Relaxed point defects in HfGe2 (Amm2)

Each is one defect in a periodic cell, named by the atoms that it adds and removes. Nearby atoms may have rearranged, and its site needn't be the most stable one. Unless it was free, the lattice is the bulk crystal's, which may come from another functional.

One interstitial He atom (Ge48HeHf24), relaxed in r2SCAN with the lattice free:
73
Lattice="7.6647 0 0 -19.1617 7.5729 0.0009 19.1617 -1.8907 22.3819" pbc="T T T"
Ge -5.744 3.778 1.243
Ge -1.912 3.778 1.243
Ge 1.86 -0.01 1.26
Ge 5.814 -0.01 1.26
Ge 0.004 1.889 1.253
Ge -3.828 1.955 1.269
Ge -7.66 5.607 1.267
Ge -11.493 5.671 1.254
Hf 3.837 -0.007 3.279
Hf 7.669 -0.006 3.34
Hf -3.828 3.787 3.345
Hf 0.004 3.773 3.343
Ge -1.916 1.884 4.054
Ge 1.925 1.884 4.054
Ge -9.571 5.677 4.055
Ge -5.749 5.677 4.055
Ge 5.752 -0.001 5.861
Ge 9.586 -0.001 5.861
Ge -5.744 3.786 5.859
Ge -1.911 3.786 5.859
Hf 0.004 1.89 6.339
Hf 3.837 1.892 6.335
Hf -7.66 5.68 6.336
Hf -3.828 5.681 6.339
Hf 5.755 -0.002 8.555
Hf 9.583 -0.002 8.555
Hf -1.912 3.784 8.551
Hf 1.921 3.784 8.551
Ge 3.837 1.89 9.038
Ge 7.669 1.891 9.042
Ge -7.66 5.677 9.039
Ge -3.828 5.675 9.042
Ge 7.669 -0.002 10.844
Ge 11.501 -0.001 10.843
Ge 0.004 3.785 10.842
Ge 3.837 3.784 10.842
Hf 5.753 1.89 11.559
Hf 9.585 1.89 11.559
Hf -5.745 5.676 11.557
Hf -1.911 5.676 11.557
Ge 9.586 0 13.701
Ge 13.417 0 13.701
Ge 7.669 1.892 13.702
Ge 11.501 1.892 13.702
Ge 1.921 3.787 13.701
Ge 5.753 3.787 13.701
Ge -3.828 5.678 13.702
Ge 0.004 5.678 13.703
Hf 11.501 0.001 15.864
Hf 15.334 0.002 15.86
Hf 3.837 3.788 15.861
Hf 7.669 3.788 15.865
Ge 9.585 1.894 16.53
Ge 13.418 1.894 16.53
Ge -1.914 5.681 16.535
Ge 1.923 5.681 16.535
Ge 13.422 0.001 18.321
Ge 17.246 0.001 18.321
Ge 5.749 3.788 18.322
Ge 9.589 3.788 18.322
Hf 7.669 1.901 19.021
Hf 11.501 1.888 19.019
Hf 0.004 5.681 19.013
Hf 3.837 5.681 19.076
Ge 19.166 0.002 21.122
Ge 15.334 0.065 21.105
Ge 9.586 1.894 21.115
Ge 13.417 1.894 21.115
Ge 11.501 3.72 21.104
Ge 7.669 3.785 21.123
Ge 1.858 5.681 21.102
Ge 5.816 5.681 21.102
He 3.837 5.678 22.368
